Relaxed surfaces of Nb3Te4 (P63/m)

Miller indices refer to the conventional cell with roughly a = 10.7 Å, c = 3.6 Å. A slab's termination, or an adsorbate's site, needn't be the most stable one. Unless it was free, the lattice is the bulk crystal's, which may come from another functional.

A (10-10) slab (12 Nb and 16 Te atoms), relaxed in r2SCAN+rVV10 with the first 11 atoms held:
28
Lattice="3.6493 0 0 0 10.7339 0 0 0 31.7868" pbc="T T F"
Nb 0.912 3.171 11.935
Nb 2.737 9.203 12.881
Nb 0.912 6.898 13.088
Nb 2.737 2.196 14.034
Te 0.912 0 14.534
Te 0.912 4.252 14.5
Te 2.737 7.522 15.101
Nb 2.737 10.068 16.686
Te 2.737 2.097 17.032
Te 0.912 8.637 18.233
Nb 0.912 0.666 18.579
Nb 2.737 4.815 7.546
Te 2.737 7.491 7.558
Te 0.912 3.237 8.885
Nb 0.912 6.063 9.188
Te 0.912 8.582 10.865
Te 2.737 5.371 11.417
Te 2.737 1.117 11.465
Te 0.912 3.115 20.294
Te 2.737 6.338 20.583
Te 2.737 10.638 20.742
Nb 0.912 8.411 21.153
Nb 2.737 3.827 22.297
Nb 0.912 1.36 22.435
Nb 2.737 7.318 23.132
Te 0.912 9.326 23.828
Te 0.912 5.302 24.034
Te 2.737 2.056 24.417

A (21-30) slab (18 Nb and 24 Te atoms), relaxed in r2SCAN+rVV10 with the first 21 atoms held:
42
Lattice="3.6493 0 0 0 28.3991 0 0 0 28.3785" pbc="T T F"
Nb 2.737 4.752 11.737
Nb 0.912 20.075 12.017
Te 2.737 22.314 12.263
Te 0.912 2.893 12.73
Te 0.912 25.534 12.779
Te 2.737 13.008 12.919
Te 2.737 7.249 12.968
Te 0.912 16.228 13.435
Nb 2.737 18.467 13.682
Nb 0.912 5.39 13.962
Nb 0.912 23.219 14.326
Te 2.737 0.028 14.417
Te 0.912 20.257 14.795
Nb 2.737 25.465 14.886
Nb 2.737 14.895 15.25
Nb 0.912 1.818 15.53
Te 2.737 4.057 15.777
Te 0.912 13.036 16.244
Te 0.912 7.277 16.292
Te 2.737 23.15 16.433
Te 2.737 17.392 16.481
Te 2.737 8.345 7.448
Te 2.737 12.16 8.627
Nb 0.912 9.982 8.757
Te 0.912 15.279 9.276
Te 0.912 5.856 9.786
Nb 2.737 8.147 10.248
Nb 0.912 12.959 10.768
Te 2.737 18.336 10.831
Nb 2.737 15.331 11.375
Te 0.912 9.996 11.458
Te 0.912 26.357 16.958
Nb 2.737 0.201 17.193
Nb 0.912 15.498 17.255
Nb 0.912 4.977 17.935
Te 0.912 1.986 18.317
Nb 2.737 6.999 18.341
Nb 2.737 24.965 18.83
Te 0.912 23.078 19.903
Te 2.737 4.987 20.104
Te 2.737 27.528 20.06
Nb 0.912 25.594 20.799

A (11-20) slab (12 Nb and 16 Te atoms), relaxed in r2SCAN+rVV10 with the first 14 atoms held:
28
Lattice="3.6493 0 0 0 18.5916 0 0 0 28.2353" pbc="T T F"
Te 0.912 6.197 11.642
Te 2.737 12.394 11.642
Nb 2.737 8.349 12.308
Te 0.912 15.459 12.757
Nb 2.737 4.545 13.173
Te 0.912 9.897 13.739
Te 0.912 2.532 13.798
Nb 0.912 12.894 13.839
Nb 2.737 14.994 14.813
Te 2.737 6.764 14.854
Te 2.737 17.991 14.912
Nb 0.912 4.751 15.478
Te 2.737 12.428 15.894
Nb 0.912 0.947 16.343
Te 0.912 6.209 7.227
Nb 0.912 3.876 8.531
Nb 2.737 5.767 9.35
Te 2.737 8.869 9.518
Te 2.737 3.144 10.47
Nb 0.912 10.277 11.102
Te 0.912 15.447 17.015
Te 2.737 3.235 17.147
Nb 2.737 17.58 17.668
Nb 2.737 13.728 18.596
Te 0.912 0.572 19.061
Te 0.912 11.675 19.299
Te 2.737 16.024 20.269
Nb 0.912 13.984 20.648

A (12-30) slab (18 Nb and 24 Te atoms), relaxed in r2SCAN+rVV10 with the first 22 atoms held:
42
Lattice="3.6493 0 0 0 28.3991 0 0 0 28.7472" pbc="T T F"
Te 0.912 9.322 11.735
Te 0.912 14.97 11.822
Te 2.737 6.035 12.238
Nb 0.912 12.246 12.399
Nb 0.912 3.94 12.471
Te 0.912 24.342 12.491
Nb 0.912 0.041 12.601
Nb 2.737 26.329 13.551
Te 2.737 2.029 13.662
Nb 2.737 22.43 13.681
Nb 2.737 14.124 13.753
Te 0.912 20.335 13.914
Te 2.737 11.401 14.33
Te 2.737 17.049 14.417
Te 0.912 27.579 15.249
Te 0.912 4.828 15.336
Te 2.737 24.292 15.751
Nb 0.912 2.104 15.913
Te 0.912 14.2 16.004
Nb 0.912 22.197 15.984
Nb 0.912 18.298 16.115
Nb 2.737 16.187 17.064
Te 2.737 9.163 7.48
Te 0.912 6.032 8.772
Nb 0.912 10.278 9.256
Nb 2.737 7.968 10.021
Te 2.737 12.318 10.045
Nb 2.737 4.303 10.192
Te 0.912 2.182 10.266
Te 2.737 27.177 10.927
Nb 2.737 3.8 17.117
Nb 2.737 12.198 17.227
Te 2.737 20.291 17.192
Te 0.912 10.043 17.525
Te 2.737 1.262 17.931
Te 0.912 17.433 18.77
Te 0.912 23.14 18.878
Nb 0.912 12.056 19.286
Te 2.737 14.127 19.315
Nb 0.912 20.375 19.525
Nb 2.737 22.093 20.664
Te 2.737 19.563 21.536
